Relaxed surfaces of InAs3Ca2PtGa (P-3m1)

Miller indices refer to the conventional cell with roughly a = 4.1 Å, c = 25.4 Å. A slab's termination, or an adsorbate's site, needn't be the most stable one. Unless it was free, the lattice is the bulk crystal's, which may come from another functional.

A (01-15) slab (24 As, 16 Ca, 8 Ga, 8 In and 8 Pt atoms), relaxed in r2SCAN+rVV10 with the first 32 atoms held:
64
Lattice="4.1454 0 0 -2.0727 31.0891 0 0 0 25.4587" pbc="T T F"
As 2.073 7.381 10.441
In 0 1.134 10.462
Ga 0 13.512 10.503
As 0 17.638 10.516
Ca 0 5.024 10.642
As 2.073 2.816 10.738
Ca 2.073 10.455 11.199
Pt 2.073 22.949 11.157
Ca 0 20.634 11.329
Pt 0 8.14 11.37
As 0 28.273 11.79
Ca 2.073 26.065 11.885
As 2.073 13.451 12.011
Ga 2.073 17.577 12.025
As 0 23.708 12.086
In 2.073 29.955 12.066
In 2.073 3.207 13.393
As 0 9.454 13.372
Ga 2.073 15.585 13.434
As 2.073 19.711 13.448
Ca 2.073 7.097 13.574
As 0 4.889 13.669
Ca 0 12.528 14.13
Pt 0 25.022 14.089
Pt 2.073 10.213 14.301
Ca 2.073 22.707 14.26
As 2.073 30.346 14.721
Ca 0 28.138 14.816
As 0 15.524 14.942
In 2.073 0.939 14.997
Ga 0 19.65 14.956
As 2.073 25.781 15.018
As 0 5.268 7.458
As 0 0.805 7.712
As 2.073 15.388 7.692
Ca 2.073 3.037 7.804
In 0 30.253 8.064
Ga 2.073 13.016 8.221
Pt 0 20.933 8.223
Pt 2.073 6.096 8.346
Ca 0 8.233 8.378
Ca 2.073 18.589 8.596
As 0 11.636 8.727
As 2.073 26.065 8.779
Ca 0 23.967 9.016
In 0 27.632 9.129
Ga 0 15.532 9.167
As 2.073 21.455 9.207
In 0 5.53 16.33
As 2.073 11.706 16.252
Ga 0 17.63 16.292
Ca 0 9.195 16.443
As 2.073 7.097 16.68
As 0 21.525 16.732
Ca 2.073 14.573 16.863
Ca 0 24.929 17.08
Pt 2.073 27.066 17.113
Pt 0 12.229 17.236
Ga 2.073 20.146 17.238
In 0 2.909 17.395
As 2.073 1.268 17.747
Ca 2.073 30.125 17.654
As 2.073 17.774 17.767
As 0 27.894 18

A (10-15) slab (24 As, 16 Ca, 8 Ga, 8 In and 8 Pt atoms), relaxed in r2SCAN+rVV10 with the first 30 atoms held:
64
Lattice="4.1454 0 0 2.0727 31.0891 0 0 0 25.8425" pbc="T T F"
Ga 4.145 1.075 10.751
In 2.073 19.786 10.792
As 4.145 26.033 10.813
Ca 2.073 28.416 11.032
Pt 4.145 9.821 11.073
As 4.145 30.721 11.197
Ca 2.073 12.246 11.323
Ca 4.145 22.985 11.589
As 2.073 4.51 11.715
Pt 2.073 25.41 11.838
Ca 4.145 6.815 11.879
As 2.073 9.198 12.099
In 4.145 15.445 12.119
Ga 4.145 3.067 12.16
As 4.145 20.086 12.47
As 4.145 13.072 13.372
In 4.145 17.713 13.723
As 2.073 23.96 13.744
Ga 4.145 30.091 13.682
Pt 2.073 7.748 14.005
Ca 4.145 26.344 13.964
As 2.073 28.649 14.128
Ca 4.145 10.173 14.254
Ca 2.073 20.912 14.52
As 4.145 2.437 14.646
Ca 2.073 4.742 14.81
Pt 4.145 23.337 14.769
As 4.145 7.125 15.03
Ga 2.073 0.994 15.091
In 2.073 13.372 15.05
As 4.145 18.013 7.376
As 2.073 28.185 7.847
Pt 2.073 11.861 8.187
In 4.145 20.503 8.221
As 4.145 1.561 8.271
Ca 4.145 30.398 8.262
Ga 2.073 2.998 8.463
Ca 4.145 14.167 8.566
As 4.145 6.633 8.833
Ca 2.073 25.222 8.779
Pt 4.145 27.384 8.761
Ca 2.073 8.823 9.014
In 2.073 17.646 9.039
As 2.073 22.022 9.045
As 4.145 11.375 9.199
Ga 2.073 5.313 9.267
As 2.073 15.277 10.373
As 2.073 17.882 15.469
As 4.145 21.784 16.644
Ga 2.073 27.846 16.576
As 2.073 11.137 16.797
In 2.073 15.512 16.803
Ca 2.073 24.335 16.828
As 4.145 26.525 17.009
Pt 4.145 5.774 17.081
Ca 2.073 7.936 17.063
Ca 4.145 18.991 17.276
Ga 2.073 30.161 17.38
As 2.073 0.508 17.572
Ca 4.145 2.761 17.58
In 4.145 12.655 17.621
Pt 2.073 21.298 17.655
As 2.073 4.974 17.996
As 4.145 15.146 18.466

A (10-12) slab (18 As, 12 Ca, 6 Ga, 6 In and 6 Pt atoms), relaxed in r2SCAN+rVV10 with the first 22 atoms held:
48
Lattice="4.1454 0 0 0 26.3794 0 0 0 28.9633" pbc="T T F"
Ca 0 5.645 12.209
As 2.073 20.292 12.622
As 0 16.215 12.712
As 2.073 3.324 12.797
As 0 25.627 12.887
Ca 2.073 13.895 13.299
As 0 11.667 13.913
Pt 0 3.079 13.971
Ga 2.073 8.107 14.15
In 0 21.134 14.104
Ca 2.073 17.853 14.419
Ca 2.073 0.709 14.544
Ga 2.073 10.455 14.814
In 0 23.807 14.86
Pt 0 15.483 14.992
As 0 6.895 15.051
Ca 2.073 4.667 15.664
As 0 19.314 16.076
As 2.073 15.238 16.167
As 0 2.347 16.251
As 2.073 24.65 16.342
Ca 0 12.917 16.754
Ca 2.073 19.653 7.869
Pt 0 17.458 8.154
As 2.073 16.797 9.026
As 0 21.298 8.996
Ca 0 14.72 9.976
As 2.073 12.65 10.492
In 2.073 21.973 10.492
Ca 0 18.782 10.939
Ga 0 9.155 11.336
Ga 0 11.592 11.373
Pt 2.073 16.574 11.421
As 2.073 7.745 11.627
In 2.073 24.411 11.817
In 2.073 20.531 17.146
As 2.073 10.817 17.337
Pt 2.073 1.988 17.542
Ga 0 6.97 17.59
Ga 0 9.407 17.628
Ca 0 26.16 18.025
As 2.073 5.912 18.471
In 2.073 22.969 18.472
Ca 0 3.843 18.987
As 2.073 1.765 19.938
As 0 23.643 19.968
Pt 0 1.104 20.809
Ca 2.073 25.288 21.095

A (01-12) slab (18 As, 12 Ca, 6 Ga, 6 In and 6 Pt atoms), relaxed in r2SCAN+rVV10 with the first 22 atoms held:
48
Lattice="4.1454 0 0 0 26.3794 0 0 0 28.7766" pbc="T T F"
Ca 0 4.944 12.023
As 2.073 7.233 12.619
As 0 11.456 12.668
As 2.073 15.901 12.654
As 0 20.123 12.703
Ca 2.073 22.413 13.299
Pt 0 7.639 13.748
As 0 24.526 13.945
In 2.073 2.314 14.01
Ga 0 15.341 14.056
Ca 2.073 9.879 14.358
Ca 2.073 18.455 14.419
Ga 0 12.993 14.72
As 0 3.808 14.831
In 2.073 26.02 14.766
Pt 0 20.695 15.029
Ca 2.073 5.921 15.477
As 0 8.21 16.073
As 2.073 12.433 16.122
As 0 16.878 16.109
As 2.073 21.101 16.158
Ca 0 23.39 16.754
Ca 2.073 16.584 7.949
Pt 0 18.739 8.192
As 2.073 19.44 9.046
As 0 14.947 9.181
Ca 0 21.517 9.939
As 2.073 23.529 10.381
Ga 2.073 14.518 10.518
Ca 0 17.499 10.986
In 0 1.27 11.071
In 0 24.858 11.248
As 2.073 2.915 11.278
Pt 2.073 19.666 11.445
Ga 2.073 12.472 11.768
Ga 2.073 15.861 17.009
Pt 2.073 8.668 17.332
In 0 3.475 17.529
As 2.073 25.419 17.498
In 0 0.684 17.705
Ca 0 10.835 17.791
Ga 2.073 13.816 18.259
As 2.073 4.805 18.395
Ca 0 6.816 18.838
As 0 13.387 19.595
As 2.073 8.894 19.731
Pt 0 9.595 20.584
Ca 2.073 11.749 20.828

A (01-14) slab (24 As, 16 Ca, 8 Ga, 8 In and 8 Pt atoms), relaxed in r2SCAN+rVV10 with the first 32 atoms held:
64
Lattice="4.1454 0 0 0 29.1639 0 0 0 28.5853" pbc="T T F"
As 0 11.54 11.701
Ca 2.073 18.755 11.744
Pt 0 21.076 11.806
In 0 1.209 12.046
Ga 0 15.644 12.13
As 2.073 2.855 12.49
Ca 0 5.061 12.617
As 2.073 7.426 12.654
As 2.073 21.738 12.807
Ca 0 24.103 12.844
As 2.073 26.309 12.971
Ga 0 13.52 13.331
In 0 27.955 13.414
Pt 0 8.088 13.654
Ca 2.073 10.409 13.716
As 0 17.624 13.759
As 2.073 13.308 14.826
Ca 0 20.523 14.869
Pt 2.073 22.844 14.931
In 2.073 2.977 15.171
Ga 2.073 17.412 15.254
As 0 4.623 15.615
Ca 2.073 6.829 15.742
As 0 9.194 15.778
As 0 23.505 15.932
Ca 2.073 25.871 15.968
As 0 28.077 16.095
In 2.073 0.559 16.539
Ga 2.073 15.288 16.456
Pt 2.073 9.856 16.779
Ca 0 12.177 16.841
As 2.073 19.391 16.884
As 0 14.358 7.38
Ga 2.073 14.089 8.616
Ca 0 16.921 8.791
Pt 2.073 19.22 8.905
As 0 1.189 9.272
In 2.073 28.693 9.444
As 0 5.639 9.475
Ca 2.073 3.388 9.589
As 0 20.082 9.556
Ca 2.073 22.409 9.791
As 0 24.475 9.754
In 2.073 25.997 10.269
Pt 2.073 6.361 10.439
Ga 2.073 12.526 10.537
Ca 0 8.518 10.696
As 2.073 15.764 10.729
As 0 15.168 17.856
Ca 2.073 22.414 17.889
Ga 0 18.405 18.048
Pt 0 24.57 18.146
In 0 4.934 18.316
As 2.073 6.456 18.832
Ca 0 8.523 18.794
As 2.073 10.849 19.029
Ca 0 27.543 18.996
In 0 2.238 19.141
As 2.073 25.292 19.111
As 2.073 0.579 19.313
Pt 0 11.712 19.681
Ca 2.073 14.01 19.794
Ga 0 16.843 19.969
As 2.073 16.573 21.206

A (01-13) slab (24 As, 16 Ca, 8 Ga, 8 In and 8 Pt atoms), relaxed in r2SCAN+rVV10 with the first 35 atoms held:
64
Lattice="4.1454 0 0 -2.0727 27.5738 0 0 0 30.684" pbc="T T F"
Ca 0 8.828 11.828
Ga 2.073 11.963 11.798
As 0 20.187 12.209
In 0 1.279 12.431
Ca 2.073 22.533 12.513
As 2.073 15.991 12.689
As 0 24.71 12.889
As 2.073 2.864 13.059
As 0 11.583 13.259
Ca 0 5.041 13.435
In 2.073 26.295 13.517
As 2.073 7.387 13.739
Ga 0 15.611 14.15
Ca 2.073 18.746 14.12
Pt 0 21.045 14.444
Pt 0 7.931 14.809
Ca 2.073 10.23 15.133
Ga 0 13.365 15.103
As 2.073 21.589 15.513
In 2.073 2.681 15.736
Ca 0 23.935 15.818
As 0 17.393 15.994
As 2.073 26.112 16.194
As 0 4.266 16.364
As 2.073 12.985 16.564
Ca 2.073 6.443 16.74
In 2.073 0.124 16.821
As 0 8.789 17.044
Ca 0 20.148 17.425
Ga 2.073 17.013 17.455
Pt 2.073 22.447 17.749
Pt 2.073 9.334 18.113
Ca 0 11.632 18.438
Ga 2.073 14.767 18.408
As 0 22.991 18.818
Pt 0 18.202 7.942
Ca 2.073 16.024 7.967
As 2.073 19.022 8.658
Ca 0 21.23 9.29
As 0 14.612 9.448
As 2.073 23.28 9.489
As 0 1.601 9.67
In 0 27.504 9.662
In 0 24.73 10.179
Ca 2.073 3.749 10.251
As 0 6.006 10.39
Ga 2.073 14.261 10.825
Ca 0 17.382 10.826
Pt 2.073 19.568 11.019
Pt 2.073 6.624 11.417
Ca 2.073 25.244 19.003
In 0 4.262 19.083
As 2.073 18.687 19.276
In 0 1.491 19.593
As 0 27.399 19.58
As 2.073 5.717 19.768
As 0 14.433 19.783
Ca 0 7.764 19.956
Ga 0 17.626 20.255
As 2.073 10.055 20.463
Pt 0 10.834 21.201
Ca 2.073 13.116 21.585
Ga 0 15.857 22.004
As 2.073 15.551 23.234
